Relaxed surfaces of Ca3Co4Ge4 (I-43m)

Miller indices refer to the conventional cell with roughly a = 7.3 Å. A slab's termination, or an adsorbate's site, needn't be the most stable one. Unless it was free, the lattice is the bulk crystal's, which may come from another functional.

A (110) slab (12 Ca, 16 Co and 16 Ge atoms), relaxed in r2SCAN:
44
Lattice="7.2736 0 0 0 10.2864 0 0 0 25.3064" pbc="T T F"
Ca 3.621 2.85 7.754
Ca 3.621 7.437 7.754
Ge 4.751 0 8.055
Ge 1.574 5.143 8.168
Co 6.525 5.143 8.87
Co 2.72 0 8.984
Ca 7.199 0 9.632
Ge 5.921 3.11 9.925
Ge 5.921 7.176 9.925
Co 0.94 3.818 10.026
Co 0.94 6.469 10.026
Co 4.538 1.308 10.087
Co 4.538 8.979 10.087
Ge 2.213 1.947 10.188
Ge 2.213 8.339 10.188
Ca 3.649 5.143 10.37
Co 2.772 0 11.423
Co 6.324 5.143 11.359
Ge 5.119 0 11.972
Ge 1.303 5.143 12.056
Ca 7.247 2.461 12.495
Ca 7.247 7.825 12.495
Ca 3.61 2.461 12.807
Ca 3.61 7.825 12.807
Ge 4.94 5.143 13.246
Ge 1.482 0 13.329
Co 6.408 0 13.878
Co 2.687 5.143 13.943
Ca 0.013 5.143 14.932
Ge 5.85 1.947 15.113
Ge 5.85 8.339 15.113
Co 0.901 1.308 15.214
Co 0.901 8.979 15.214
Co 4.577 3.818 15.276
Co 4.577 6.469 15.276
Ge 2.284 3.11 15.377
Ge 2.284 7.176 15.377
Ca 3.561 0 15.669
Co 6.357 0 16.317
Co 2.888 5.143 16.432
Ge 5.212 5.143 17.134
Ge 1.114 0 17.247
Ca 7.257 2.849 17.547
Ca 7.257 7.437 17.547

A (110) slab (12 Ca, 16 Co and 16 Ge atoms), relaxed in r2SCAN with the first 12 atoms held:
44
Lattice="7.2736 0 0 0 10.2864 0 0 0 24.6837" pbc="T T F"
Co 2.7 0 11.407
Co 6.336 5.143 11.407
Ge 5.015 0 12.03
Ge 1.378 5.143 12.03
Ca 0 2.572 12.653
Ca 3.637 2.572 12.653
Ca 0 7.715 12.653
Ca 3.637 7.715 12.653
Ge 1.378 0 13.276
Ge 5.015 5.143 13.276
Co 6.336 0 13.899
Co 2.7 5.143 13.899
Ca 0.263 2.227 7.69
Ca 3.899 2.916 7.69
Ca 3.899 7.371 7.69
Ca 0.263 8.059 7.69
Ge 5.117 0 8.066
Ge 1.48 5.143 8.066
Co 2.807 0 8.778
Co 6.444 5.143 8.778
Ge 2.291 1.955 10.036
Ge 5.928 3.188 10.036
Ge 5.928 7.098 10.036
Ge 2.291 8.332 10.036
Co 4.601 1.31 10.051
Co 0.964 3.834 10.051
Co 0.964 6.453 10.051
Co 4.601 8.977 10.051
Ca 0.02 0 10.264
Ca 3.657 5.143 10.264
Co 0.927 1.323 15.17
Co 4.564 3.82 15.17
Co 4.564 6.466 15.17
Co 0.927 8.964 15.17
Ca 3.662 0 15.26
Ge 5.956 2.038 15.283
Ge 2.319 3.105 15.283
Ca 0.026 5.143 15.26
Ge 2.319 7.181 15.283
Ge 5.956 8.248 15.283
Co 6.442 0 16.315
Co 2.805 5.143 16.315
Ge 1.308 0 17.023
Ge 4.945 5.143 17.023

A (211) slab (24 Ca, 32 Co and 32 Ge atoms), relaxed in r2SCAN with the first 32 atoms held:
88
Lattice="10.2864 0 0 0 12.5983 0 0 0 26.8977" pbc="T T F"
Co 0 4.741 11.918
Co 0 11.04 11.918
Ca 2.572 0 11.964
Ca 7.715 0 11.964
Ca 2.572 6.299 11.964
Ca 7.715 6.299 11.964
Ge 1.949 3.404 12.324
Ge 8.338 3.404 12.324
Ge 1.949 9.703 12.324
Ge 8.338 9.703 12.324
Ge 5.143 1.304 12.73
Ge 5.143 7.603 12.73
Ge 0 0.287 13.449
Co 0 2.576 13.449
Ca 5.143 4.199 13.449
Ge 0 6.586 13.449
Co 0 8.875 13.449
Ca 5.143 10.499 13.449
Co 1.325 4.741 14.214
Co 8.961 4.741 14.214
Co 1.325 11.04 14.214
Co 8.961 11.04 14.214
Co 5.143 0.541 14.888
Ca 2.572 2.1 14.934
Ca 7.715 2.1 14.934
Co 5.143 6.84 14.888
Ca 2.572 8.399 14.934
Ca 7.715 8.399 14.934
Ge 3.194 5.504 15.293
Ge 7.092 5.504 15.293
Ge 3.194 11.803 15.293
Ge 7.092 11.803 15.293
Ge 0 2.604 7.41
Ge 0 8.904 7.41
Co 0 4.894 7.672
Co 0 11.193 7.672
Co 1.159 0.69 8.252
Co 9.127 0.69 8.252
Co 1.159 6.989 8.252
Co 9.127 6.989 8.252
Ca 2.624 4.214 8.701
Ca 7.662 4.214 8.701
Ca 2.624 10.513 8.701
Ca 7.662 10.513 8.701
Co 5.143 2.499 9.191
Co 5.143 8.798 9.191
Ge 3.185 1.185 9.258
Ge 7.102 1.185 9.258
Ge 3.185 7.484 9.258
Ge 7.102 7.484 9.258
Ge 0 5.474 9.839
Ge 0 11.773 9.839
Co 5.143 0.436 10.455
Ca 0 2.147 10.482
Ge 5.143 4.49 10.461
Co 5.143 6.736 10.455
Ca 0 8.446 10.482
Ge 5.143 10.789 10.461
Co 3.782 2.603 11.182
Co 6.505 2.603 11.182
Co 3.782 8.902 11.182
Co 6.505 8.902 11.182
Ge 0 3.476 15.74
Ge 0 9.775 15.74
Ca 0 0.121 16.323
Ca 0 6.42 16.323
Ge 5.143 2.373 16.385
Co 5.143 4.643 16.377
Ge 5.143 8.672 16.385
Co 5.143 10.942 16.377
Co 3.83 0.514 17.21
Co 6.456 0.514 17.21
Co 3.83 6.813 17.21
Co 6.456 6.813 17.21
Co 0 2.446 17.813
Co 0 8.745 17.813
Ca 2.39 4.361 17.95
Ca 7.896 4.361 17.95
Ca 2.39 10.66 17.95
Ca 7.896 10.66 17.95
Ge 2.034 1.436 18.197
Ge 8.252 1.436 18.197
Ge 2.034 7.735 18.197
Ge 8.252 7.735 18.197
Ge 5.143 5.345 18.608
Ge 5.143 11.644 18.608
Ca 5.143 2.109 19.273
Ca 5.143 8.409 19.273

A (100) slab (24 Ca, 32 Co and 32 Ge atoms, net moment 1 μB), relaxed in r2SCAN with the first 38 atoms held:
88
Lattice="7.2736 0 0 0 14.5472 0 0 0 29.5672" pbc="T T F"
Co 0.937 0.937 12.084
Co 6.336 6.336 12.084
Co 0.937 8.211 12.084
Co 6.336 13.61 12.084
Ge 5.896 1.378 12.525
Ge 1.378 5.896 12.525
Ge 5.896 8.652 12.525
Ge 1.378 13.169 12.525
Ge 2.259 2.259 13.406
Ge 5.015 5.015 13.406
Ge 2.259 9.532 13.406
Ge 5.015 12.288 13.406
Co 4.574 2.7 13.846
Co 2.7 4.574 13.846
Co 4.574 9.973 13.846
Co 2.7 11.848 13.846
Ca 0 0 14.784
Ca 3.637 0 14.784
Ca 0 3.637 14.784
Ca 0 7.274 14.784
Ca 3.637 7.274 14.784
Ca 0 10.91 14.784
Co 2.7 2.7 15.721
Co 4.574 4.574 15.721
Co 2.7 9.973 15.721
Co 4.574 11.848 15.721
Ge 5.015 2.259 16.162
Ge 2.259 5.015 16.162
Ge 5.015 9.532 16.162
Ge 2.259 12.288 16.162
Ge 1.378 1.378 17.042
Ge 5.896 5.896 17.042
Ge 1.378 8.652 17.042
Ge 5.896 13.169 17.042
Co 6.336 0.937 17.483
Co 0.937 6.336 17.483
Co 6.336 8.211 17.483
Co 0.937 13.61 17.483
Ca 0 3.637 7.759
Ca 3.765 7.285 7.767
Ca 3.509 14.536 7.767
Co 2.757 2.774 8.607
Co 4.516 4.5 8.607
Co 2.832 9.992 8.662
Co 4.441 11.829 8.662
Ge 5.004 2.235 8.964
Ge 2.27 5.039 8.964
Ge 5.126 9.599 8.967
Ge 2.148 12.222 8.967
Ge 1.305 1.32 9.613
Ge 5.969 5.954 9.613
Ge 1.341 8.546 9.655
Ge 5.933 13.274 9.655
Co 6.344 0.953 10.221
Co 0.929 6.321 10.221
Co 6.342 8.186 10.22
Co 0.932 13.635 10.22
Ca 0 10.91 10.958
Ca 3.626 0.006 11.204
Ca 0 3.637 11.199
Ca 3.637 3.637 11.219
Ca 3.648 7.268 11.204
Ca 3.637 10.91 11.218
Ca 0 10.91 18.299
Ca 3.637 3.637 18.391
Ca 3.637 10.91 18.411
Ca 0 3.637 18.581
Ca 3.667 7.297 18.574
Ca 3.606 14.523 18.574
Co 0.941 0.92 19.341
Co 6.332 6.354 19.341
Co 0.941 8.228 19.377
Co 6.333 13.593 19.377
Ge 5.88 1.359 19.772
Ge 1.394 5.915 19.772
Ge 5.962 8.687 19.866
Ge 1.312 13.134 19.866
Ge 2.243 2.233 20.655
Ge 5.031 5.041 20.655
Ge 2.321 9.411 20.705
Ge 4.952 12.41 20.705
Co 4.522 2.76 20.953
Co 2.751 4.514 20.953
Co 4.554 10.09 21.023
Co 2.72 11.731 21.023
Ca 0 10.91 21.734
Ca 0.156 0.337 21.934
Ca 7.117 6.937 21.934

A (111) slab (18 Ca, 24 Co and 24 Ge atoms, net moment 0.1 μB), relaxed in r2SCAN with the first 27 atoms held:
66
Lattice="10.2864 0 0 5.1432 8.9083 0 0 0 27.429" pbc="T T F"
Ge 5.143 2.969 11.52
Co 0 0 11.709
Co 10.286 4.408 11.774
Co 8.961 6.704 11.774
Co 11.612 6.704 11.774
Ge 10.286 2.25 12.537
Ge 7.092 7.783 12.537
Ge 13.481 7.783 12.537
Ca 5.143 0 13.333
Ca 2.572 4.454 13.333
Ca 7.715 4.454 13.333
Ge 10.286 5.939 13.62
Co 5.143 2.969 13.809
Co 1.325 0.765 13.874
Co 8.961 0.765 13.874
Co 5.143 7.378 13.874
Ge 3.194 1.844 14.637
Ge 7.092 1.844 14.637
Ge 5.143 5.22 14.637
Ca 10.286 2.969 15.432
Ca 7.715 7.424 15.432
Ca 12.858 7.424 15.432
Ge 0 0 15.72
Co 10.286 5.939 15.909
Co 5.143 1.439 15.973
Co 3.818 3.735 15.973
Co 6.469 3.735 15.973
Co 1.167 0.674 7.714
Co 9.119 0.674 7.714
Co 5.143 2.969 7.702
Co 5.143 7.56 7.714
Ge 3.12 1.802 8.19
Ge 7.166 1.802 8.19
Ge 5.143 5.305 8.19
Ca 10.286 3.161 8.749
Ca 7.881 7.328 8.749
Ca 12.692 7.328 8.749
Ge 0 0 9.561
Co 5.143 1.433 9.554
Co 3.812 3.738 9.554
Co 6.474 3.738 9.554
Co 10.286 5.939 9.861
Ge 8.314 4.8 10.422
Ge 12.259 4.8 10.422
Ge 10.286 8.217 10.422
Ca 2.55 1.472 11.138
Ca 7.736 1.472 11.138
Ca 5.143 5.964 11.138
Ge 8.347 4.819 16.685
Ge 12.226 4.819 16.685
Ge 10.286 8.179 16.685
Ca 2.55 1.472 17.428
Ca 7.736 1.472 17.428
Ca 5.143 5.964 17.428
Ge 5.143 2.969 17.948
Co 10.286 4.389 18.068
Co 8.944 6.714 18.068
Co 11.628 6.714 18.068
Co 0 0 18.152
Ge 10.286 2.261 18.726
Ge 7.101 7.778 18.726
Ge 13.472 7.778 18.726
Ca 5.143 0.022 19.522
Ca 2.59 4.443 19.522
Ca 7.696 4.443 19.522
Ge 10.286 5.939 19.861

A (100) slab (24 Ca, 32 Co and 32 Ge atoms, net moment 1.2 μB), relaxed in r2SCAN:
88
Lattice="7.2736 0 0 0 14.5472 0 0 0 29.5672" pbc="T T F"
Ca 0.132 6.99 7.639
Ca 3.776 0.002 7.791
Ca 7.243 11.047 7.803
Co 2.821 2.757 8.63
Co 4.503 4.567 8.619
Co 2.732 10.044 8.556
Co 4.528 11.73 8.603
Ge 5.136 2.339 8.912
Ge 2.245 5.056 8.916
Ge 4.986 9.421 8.854
Ge 2.303 12.303 9
Ge 1.365 1.248 9.589
Ge 5.952 13.208 9.637
Ge 1.29 8.699 9.71
Ge 5.893 5.912 9.813
Co 6.342 0.916 10.183
Co 0.934 6.358 10.226
Co 6.325 8.227 10.212
Co 0.93 13.59 10.218
Ca 0.105 3.612 10.878
Ca 3.593 7.286 10.939
Ca 3.661 0.002 11.245
Ca 3.699 3.673 11.184
Ca 3.659 10.843 11.208
Ca 7.242 10.925 11.299
Co 0.942 0.945 12.016
Co 6.339 6.329 12.095
Co 0.935 8.21 12.069
Co 6.346 13.639 12.056
Ge 5.939 1.447 12.491
Ge 1.382 5.884 12.533
Ge 5.851 8.611 12.542
Ge 1.38 13.195 12.551
Ge 2.28 2.239 13.368
Ge 5.025 5.02 13.42
Ge 2.216 9.551 13.43
Ge 5.02 12.319 13.417
Co 4.576 2.693 13.845
Co 2.714 4.57 13.845
Co 2.696 11.855 13.845
Co 4.581 9.986 13.864
Ca 0.023 3.654 14.663
Ca 3.645 7.284 14.699
Ca 7.24 0.033 14.767
Ca 0.033 7.306 14.801
Ca 3.628 0.01 14.869
Ca 7.251 10.928 14.904
Co 2.692 2.712 15.703
Co 4.577 4.582 15.723
Co 2.698 9.967 15.722
Co 4.56 11.843 15.723
Ge 5.058 2.277 16.138
Ge 2.249 12.294 16.147
Ge 2.254 5.046 16.15
Ge 4.993 9.513 16.2
Ge 1.422 1.337 17.025
Ge 5.893 5.922 17.016
Ge 5.892 13.157 17.034
Ge 1.334 8.721 17.076
Co 6.339 0.937 17.499
Co 0.927 6.366 17.511
Co 0.934 13.602 17.473
Co 6.332 8.219 17.551
Ca 0.031 3.651 18.268
Ca 3.612 7.276 18.323
Ca 3.615 3.569 18.359
Ca 3.575 10.946 18.383
Ca 3.68 0.012 18.628
Ca 7.168 10.886 18.69
Co 6.344 6.316 19.349
Co 6.339 13.632 19.341
Co 0.949 0.954 19.355
Co 0.932 8.189 19.384
Ge 1.381 13.186 19.754
Ge 5.984 1.425 19.857
Ge 1.322 5.934 19.931
Ge 5.908 8.522 19.978
Ge 4.97 5.03 20.567
Ge 2.288 2.147 20.713
Ge 2.137 9.612 20.656
Ge 5.029 12.329 20.652
Co 4.453 10.031 20.937
Co 2.771 11.841 20.948
Co 4.541 2.77 21.011
Co 2.745 4.457 20.964
Ca 0.03 3.774 21.765
Ca 3.498 7.276 21.777
Ca 7.141 14.264 21.929
